Relaxed structures: In0.125Al0.0625Ga0.8125As/In0.125Al0.3125Ga0.5625As0.875Sb0.125 on GaAs(001)

Each layer is strained to the substrate's lattice, and an alloy is one quasirandom cell.

Bulk In0.125Al0.3125Ga0.5625As0.875Sb0.125, strained in its (001) plane (5 Al, 14 As, 9 Ga, 2 In and 2 Sb atoms), relaxed in r2SCAN+rVV10:
32
Lattice="7.9917 0 0 0 7.9917 0 0 0 11.7528" pbc="T T T"
Ga 3.979 4.015 0.707
Ga 3.948 7.976 0.735
Ga 0.024 4.097 0.783
In 0.026 7.9 0.832
As 5.981 4.11 2.134
As 2.019 4.018 2.225
As 5.864 7.896 2.233
As 2.108 7.988 2.319
Ga 2.023 2.01 3.682
In 5.983 2.033 3.695
Ga 2.038 5.995 3.694
Al 5.967 5.979 3.701
As 0.017 6.013 5.106
As 3.99 6.002 5.137
As 0.113 1.979 5.2
As 3.894 1.997 5.231
Al 0.121 4.017 6.537
Ga 3.895 4.037 6.542
Al 0.025 7.97 6.629
Al 3.977 7.958 6.618
Sb 5.977 3.994 8.033
As 5.981 7.952 8.046
As 2.022 4.028 8.062
As 2.015 7.959 8.076
Al 5.862 1.884 9.529
Ga 2.095 2.005 9.451
Ga 2.016 5.986 9.533
Ga 5.976 6.046 9.603
As 0.027 5.931 10.943
As 3.964 1.979 11.046
Sb 0.01 2.068 10.96
As 3.966 6.012 11.021

A superlattice of the two layers (8 Al, 46 As, 33 Ga, 7 In and 2 Sb atoms), relaxed in r2SCAN:
96
Lattice="7.9917 0 0 0 7.9917 0 0 0 34.9069" pbc="T T T"
Ga 0.023 4.018 0.714
In 0.025 7.969 0.69
Ga 3.973 7.984 0.744
Ga 3.978 4.003 0.798
As 5.919 0.013 2.206
As 1.979 4.013 2.207
As 6.015 3.985 2.155
As 2.076 7.982 2.266
Al 2.003 2.012 3.631
Ga 5.99 2.009 3.621
Ga 5.988 5.986 3.57
Ga 2.007 5.985 3.654
As 7.989 1.996 5.046
As 4.032 5.983 5.025
As 7.959 5.998 5.015
As 3.999 2.01 5.051
Ga 4.019 4.011 6.449
Ga 4.022 7.976 6.45
Ga 7.962 4.014 6.453
Ga 7.965 7.976 6.455
As 2.007 4.085 7.806
As 1.998 7.902 7.822
As 5.994 0.003 7.919
As 5.977 3.997 7.904
In 2.014 2.006 9.336
Ga 5.979 2.01 9.34
Ga 2.015 5.984 9.322
Ga 5.983 5.986 9.334
As 0.004 5.914 10.719
As 7.896 2.086 10.813
As 3.999 6.006 10.786
As 4.091 1.98 10.877
Ga 4.013 4.013 12.219
Ga 7.967 4.023 12.262
Ga 4.024 7.969 12.284
In 7.975 7.97 12.293
As 2.02 3.987 13.638
As 5.963 4.024 13.688
As 2.101 0.006 13.78
As 5.901 7.974 13.836
Al 2.037 2.04 15.137
Ga 2.041 5.949 15.106
Ga 5.946 2.049 15.152
Ga 5.948 5.95 15.191
As 0.002 2.106 16.489
As 0.028 5.9 16.482
As 3.985 2.029 16.635
As 3.962 5.964 16.623
In 0.006 0.001 17.993
Ga 0.03 4.009 18.012
Ga 3.978 7.984 18.021
Ga 3.977 4.006 18.084
As 6.02 4.089 19.423
As 2.075 0.014 19.54
As 1.985 3.988 19.52
As 5.903 7.905 19.493
Ga 1.999 6.007 20.931
Ga 2.015 1.989 20.966
In 5.988 2.022 20.987
Al 5.994 5.979 20.956
As 0.014 6.018 22.388
As 3.98 6.006 22.36
As 0.113 1.973 22.489
As 3.892 1.992 22.506
Al 0.118 4.017 23.811
Ga 3.891 4.049 23.798
Al 3.975 7.946 23.874
Al 0.021 7.968 23.906
As 2.021 4.029 25.329
Sb 5.971 3.998 25.306
As 5.977 7.948 25.309
As 2.015 7.957 25.335
Ga 2.092 1.999 26.713
Al 5.863 1.877 26.793
Ga 2.011 5.992 26.795
Ga 5.979 6.054 26.877
Sb 0.011 2.058 28.236
As 0.031 5.949 28.221
As 3.961 1.964 28.302
As 3.961 6.029 28.277
Ga 3.981 4.018 29.676
Ga 0.027 4.103 29.797
Ga 3.937 7.975 29.773
In 0.044 7.904 29.893
As 5.956 4.116 31.112
As 2.051 4.023 31.207
As 5.857 7.889 31.266
As 2.123 7.984 31.406
Ga 2.056 2.062 32.711
In 5.957 2.053 32.684
Ga 2.073 5.942 32.744
Al 5.929 5.953 32.712
As 7.988 5.888 34.047
As 0.101 2.104 34.136
As 4.009 5.961 34.243
As 3.916 2.027 34.286
